Crystal record: ScPbPBr2 (P-6m2)

ScPbPBr2 was built from YPbPI2 (P-6m2; itself a randomly generated crystal) by replacing Y by Sc, then replacing I by Br.

r2SCAN+rVV10: meta-GGA DFT (our DFT code), gave the structure
G0W0@PBE: many-body GW (VASP), at the r2SCAN+rVV10 geometry
rVV10: plane-wave DFT (our DFT code), relaxed for itself

Computing times, on virtual CPUs of a shared Intel Xeon (Granite Rapids) server
Method | k-points | One run
r2SCAN+rVV10 (our DFT code) | 7×7×2 | 48 s on 1 CPU
r2SCAN+rVV10 (VASP) | 7×7×2 | not given
rVV10 (our DFT code) | 7×7×2 | 26 s on 1 CPU
GLLB-SC (GPAW) | 7×7×2 | not given
HSEsol (VASP) | 4×4×1 | not given
G0W0@PBE (VASP) | 3×3×1 | not given
One run is the wall time to compute the 5-atom cell from scratch, at fixed geometry with those k-points, plus any analysis of its bands, orbitals and charges, which differs between methods.

A machine-learned potential finds that this structure, once disturbed, distorts and gains at least 160 meV per atom. The G0W0@PBE k-mesh misses a band edge, which was reached by a step of 0.25 eV along the r2SCAN+rVV10 bands. Spin-orbit coupling is left out of the properties listed below, though the crystal holds Pb. The formation energy's elemental references include the Br2 molecule and orthorhombic P.

The crystal is hexagonal, P-6m2 (No. 187), with a = 4.256 Å, c = 11.631 Å. Its sites are P 1e (2/3, 1/3, 0); Sc 1a (0, 0, 0); Br 2i (2/3, 1/3, 0.3410); Pb 1d (1/3, 2/3, 1/2).

Property | Method and value
Band gap (eV) | r2SCAN+rVV10 gives 1.32, G0W0@PBE gives 1.60, rVV10 gives 0.96
Formation energy (eV/atom) | r2SCAN+rVV10 gives −0.852, rVV10 gives −0.788
Volume per atom (Å³) | r2SCAN+rVV10 gives 36.49, rVV10 gives 35.99
Harmonic-mean hole mass (m_e) | r2SCAN+rVV10 gives 1.30, rVV10 gives 0.94

In r2SCAN+rVV10 the gap is nearly direct; the valence edge is mainly P p and Sc d; the conduction edge is mainly Pb p and Br p. GLLB-SC in the program GPAW disagrees on the band gap, giving 2.74 eV.

At 0 K, rVV10 finds it unstable, with imaginary vibration at the zone centre (down to 77i cm⁻¹).